Relaxed surfaces of AlZr3N2 (P63/mmc)

Miller indices refer to the conventional cell with roughly a = 3.2 Å, c = 19.8 Å. A slab's termination, or an adsorbate's site, needn't be the most stable one. Unless it was free, the lattice is the bulk crystal's, which may come from another functional.

A (10-10) slab with H added as an adsorbate (Al16HN32Zr48), relaxed in r2SCAN with the first 48 atoms held:
97
Lattice="6.4532 0 0 0 19.8191 0 0 0 28.9717" pbc="T T F"
Al 0 4.955 6.761
Al 3.227 4.955 6.761
Zr 1.613 2.548 7.329
Zr 4.84 2.548 7.329
Zr 1.613 7.362 7.329
Zr 4.84 7.362 7.329
N 0 1.225 8.068
N 3.227 1.225 8.068
N 0 8.685 8.068
N 3.227 8.685 8.068
Zr 1.613 0.063 9.14
Zr 4.84 0.063 9.14
Al 1.613 4.955 9.131
Al 4.84 4.955 9.131
Zr 1.613 9.847 9.14
Zr 4.84 9.847 9.14
Zr 0 2.666 9.963
Zr 3.227 2.666 9.963
Zr 0 7.243 9.963
Zr 3.227 7.243 9.963
N 0 11.261 9.972
N 3.227 11.261 9.972
N 0 18.467 9.972
N 3.227 18.467 9.972
N 1.613 1.297 10.901
N 4.84 1.297 10.901
N 1.613 8.613 10.901
N 4.84 8.613 10.901
Zr 1.613 12.476 10.906
Zr 4.84 12.476 10.906
Zr 1.613 17.253 10.906
Zr 4.84 17.253 10.906
Al 0 4.955 11.816
Al 3.227 4.955 11.816
Zr 0 0.016 11.891
Zr 3.227 0.016 11.891
Zr 0 9.893 11.891
Zr 3.227 9.893 11.891
Al 0 14.864 11.897
Al 3.227 14.864 11.897
Zr 1.613 2.633 12.73
Zr 4.84 2.633 12.73
Zr 1.613 7.277 12.73
Zr 4.84 7.277 12.73
N 1.613 11.265 12.709
N 4.84 11.265 12.709
N 1.613 18.464 12.709
N 4.84 18.464 12.709
Zr 0 12.543 13.746
Zr 3.227 12.543 13.746
Zr 3.227 17.186 13.745
Zr 6.452 17.186 13.745
N 0 1.356 13.758
N 3.226 1.356 13.758
N 0.001 8.553 13.756
N 3.226 8.552 13.756
Al 1.613 4.955 14.573
Al 4.84 4.955 14.572
Zr 1.613 9.919 14.578
Zr 4.84 9.919 14.575
Al 1.613 14.865 14.647
Al 4.84 14.864 14.643
Zr 1.613 19.805 14.582
Zr 4.84 19.807 14.578
Zr 0 2.571 15.562
Zr 3.227 2.571 15.562
Zr 0 7.337 15.56
Zr 3.227 7.337 15.56
N 0.002 11.202 15.574
N 3.225 11.202 15.574
N 0.001 18.532 15.569
N 3.226 18.532 15.569
N 1.613 1.356 16.501
N 4.84 1.356 16.5
N 1.613 8.552 16.498
N 4.84 8.553 16.5
Zr 1.613 12.582 16.52
Zr 4.84 12.563 16.506
Zr 1.613 17.147 16.519
Zr 4.84 17.168 16.5
Zr 0.002 9.965 17.326
Zr 3.225 9.965 17.326
Al 3.272 14.861 17.295
Al 6.408 14.861 17.295
Zr 0.002 19.768 17.331
Zr 3.225 19.768 17.331
N 1.613 11.114 18.383
N 4.84 11.133 18.387
N 1.613 18.608 18.406
N 4.84 18.609 18.396
Zr 0.001 12.447 19.145
Zr 3.226 12.447 19.145
Zr 3.234 17.275 19.127
Zr 6.446 17.275 19.127
Al 1.613 14.941 19.502
Al 4.84 14.865 19.735
H 1.613 13.175 20.318

A (10-10) slab with N added as an adsorbate (Al16N33Zr48), relaxed in r2SCAN with the first 48 atoms held:
97
Lattice="6.4532 0 0 0 19.8191 0 0 0 28.9717" pbc="T T F"
Al 0 4.955 6.761
Al 3.227 4.955 6.761
Zr 1.613 2.548 7.329
Zr 4.84 2.548 7.329
Zr 1.613 7.362 7.329
Zr 4.84 7.362 7.329
N 0 1.225 8.068
N 3.227 1.225 8.068
N 0 8.685 8.068
N 3.227 8.685 8.068
Zr 1.613 0.063 9.14
Zr 4.84 0.063 9.14
Al 1.613 4.955 9.131
Al 4.84 4.955 9.131
Zr 1.613 9.847 9.14
Zr 4.84 9.847 9.14
Zr 0 2.666 9.963
Zr 3.227 2.666 9.963
Zr 0 7.243 9.963
Zr 3.227 7.243 9.963
N 0 11.261 9.972
N 3.227 11.261 9.972
N 0 18.467 9.972
N 3.227 18.467 9.972
N 1.613 1.297 10.901
N 4.84 1.297 10.901
N 1.613 8.613 10.901
N 4.84 8.613 10.901
Zr 1.613 12.476 10.906
Zr 4.84 12.476 10.906
Zr 1.613 17.253 10.906
Zr 4.84 17.253 10.906
Al 0 4.955 11.816
Al 3.227 4.955 11.816
Zr 0 0.016 11.891
Zr 3.227 0.016 11.891
Zr 0 9.893 11.891
Zr 3.227 9.893 11.891
Al 0 14.864 11.897
Al 3.227 14.864 11.897
Zr 1.613 2.633 12.73
Zr 4.84 2.633 12.73
Zr 1.613 7.277 12.73
Zr 4.84 7.277 12.73
N 1.613 11.265 12.709
N 4.84 11.265 12.709
N 1.613 18.464 12.709
N 4.84 18.464 12.709
Zr 0.003 12.54 13.736
Zr 3.224 12.54 13.736
Zr 0.001 17.188 13.747
Zr 3.226 17.188 13.747
N 0 1.355 13.754
N 3.227 1.355 13.755
N 3.231 8.557 13.759
N 6.449 8.557 13.759
Al 1.613 4.956 14.576
Al 4.84 4.954 14.576
Zr 1.613 9.927 14.585
Zr 4.84 9.932 14.589
Al 1.613 14.861 14.613
Al 4.84 14.864 14.594
Zr 1.613 19.808 14.58
Zr 4.84 19.813 14.575
Zr -0.001 2.566 15.563
Zr 3.227 2.566 15.563
Zr 3.227 7.34 15.559
Zr 6.452 7.34 15.559
N 0.021 11.212 15.58
N 3.205 11.212 15.58
N 0.013 18.521 15.571
N 3.213 18.521 15.571
N 4.84 1.35 16.503
N 1.613 1.352 16.502
N 1.613 8.575 16.503
N 4.84 8.567 16.507
Zr 1.613 12.613 16.522
Zr 4.84 12.556 16.463
Zr 1.613 17.095 16.54
Zr 4.84 17.177 16.477
Zr 0.015 9.979 17.327
Zr 3.211 9.979 17.327
Al 3.374 14.854 17.302
Al 6.305 14.854 17.303
Zr 0.006 19.752 17.327
Zr 3.22 19.752 17.327
N 4.84 11.175 18.3
N 1.613 11.112 18.418
N 1.613 18.603 18.418
N 4.839 18.583 18.373
Zr 3.24 17.268 19.128
Zr 6.439 17.268 19.128
Zr 3.312 12.496 19.226
Zr 6.367 12.496 19.226
Al 1.613 14.898 19.376
Al 4.84 14.972 19.991
N 4.84 13.166 20.432

A (10-10) slab with N added as an adsorbate (Al16N33Zr48), relaxed in r2SCAN with the first 48 atoms held:
97
Lattice="6.4532 0 0 0 19.8191 0 0 0 28.9717" pbc="T T F"
Al 0 4.955 6.761
Al 3.227 4.955 6.761
Zr 1.613 2.548 7.329
Zr 4.84 2.548 7.329
Zr 1.613 7.362 7.329
Zr 4.84 7.362 7.329
N 0 1.225 8.068
N 3.227 1.225 8.068
N 0 8.685 8.068
N 3.227 8.685 8.068
Zr 1.613 0.063 9.14
Zr 4.84 0.063 9.14
Al 1.613 4.955 9.131
Al 4.84 4.955 9.131
Zr 1.613 9.847 9.14
Zr 4.84 9.847 9.14
Zr 0 2.666 9.963
Zr 3.227 2.666 9.963
Zr 0 7.243 9.963
Zr 3.227 7.243 9.963
N 0 11.261 9.972
N 3.227 11.261 9.972
N 0 18.467 9.972
N 3.227 18.467 9.972
N 1.613 1.297 10.901
N 4.84 1.297 10.901
N 1.613 8.613 10.901
N 4.84 8.613 10.901
Zr 1.613 12.476 10.906
Zr 4.84 12.476 10.906
Zr 1.613 17.253 10.906
Zr 4.84 17.253 10.906
Al 0 4.955 11.816
Al 3.227 4.955 11.816
Zr 0 0.016 11.891
Zr 3.227 0.016 11.891
Zr 0 9.893 11.891
Zr 3.227 9.893 11.891
Al 0 14.864 11.897
Al 3.227 14.864 11.897
Zr 1.613 2.633 12.73
Zr 4.84 2.633 12.73
Zr 1.613 7.277 12.73
Zr 4.84 7.277 12.73
N 1.613 11.265 12.709
N 4.84 11.265 12.709
N 1.613 18.464 12.709
N 4.84 18.464 12.709
Zr 0 12.522 13.743
Zr 3.227 12.545 13.742
Zr 0 17.206 13.743
Zr 3.227 17.183 13.742
N 0 1.373 13.763
N 3.227 1.36 13.759
N 0 8.536 13.763
N 3.227 8.549 13.759
Zr 1.6 0.002 14.578
Zr 4.854 0.002 14.578
Al 1.687 4.955 14.589
Al 4.766 4.955 14.589
Zr 1.6 9.908 14.578
Zr 4.854 9.908 14.578
Al 1.603 14.864 14.658
Al 4.85 14.864 14.658
Zr 3.227 2.53 15.555
Zr 0 2.788 15.581
Zr 0 7.122 15.582
Zr 3.227 7.379 15.555
N 0 11.188 15.575
N 3.227 11.187 15.568
N 0 18.539 15.574
N 3.227 18.54 15.568
N 0 4.955 15.709
N 1.601 1.371 16.495
N 4.852 1.371 16.495
N 1.601 8.538 16.495
N 4.852 8.538 16.495
Zr 1.614 12.554 16.505
Zr 4.839 12.554 16.505
Zr 1.614 17.175 16.505
Zr 4.839 17.175 16.505
Zr 0 9.928 17.322
Zr 3.227 9.975 17.34
Al 0 14.864 17.326
Al 3.227 14.864 17.326
Zr 0 19.8 17.322
Zr 3.227 19.754 17.339
N 1.612 11.119 18.4
N 4.841 11.119 18.4
N 1.612 18.609 18.4
N 4.841 18.609 18.4
Zr 0 12.439 19.132
Zr 3.227 12.465 19.137
Zr 0 17.29 19.133
Zr 3.227 17.264 19.137
Al 1.595 14.865 19.705
Al 4.858 14.865 19.705
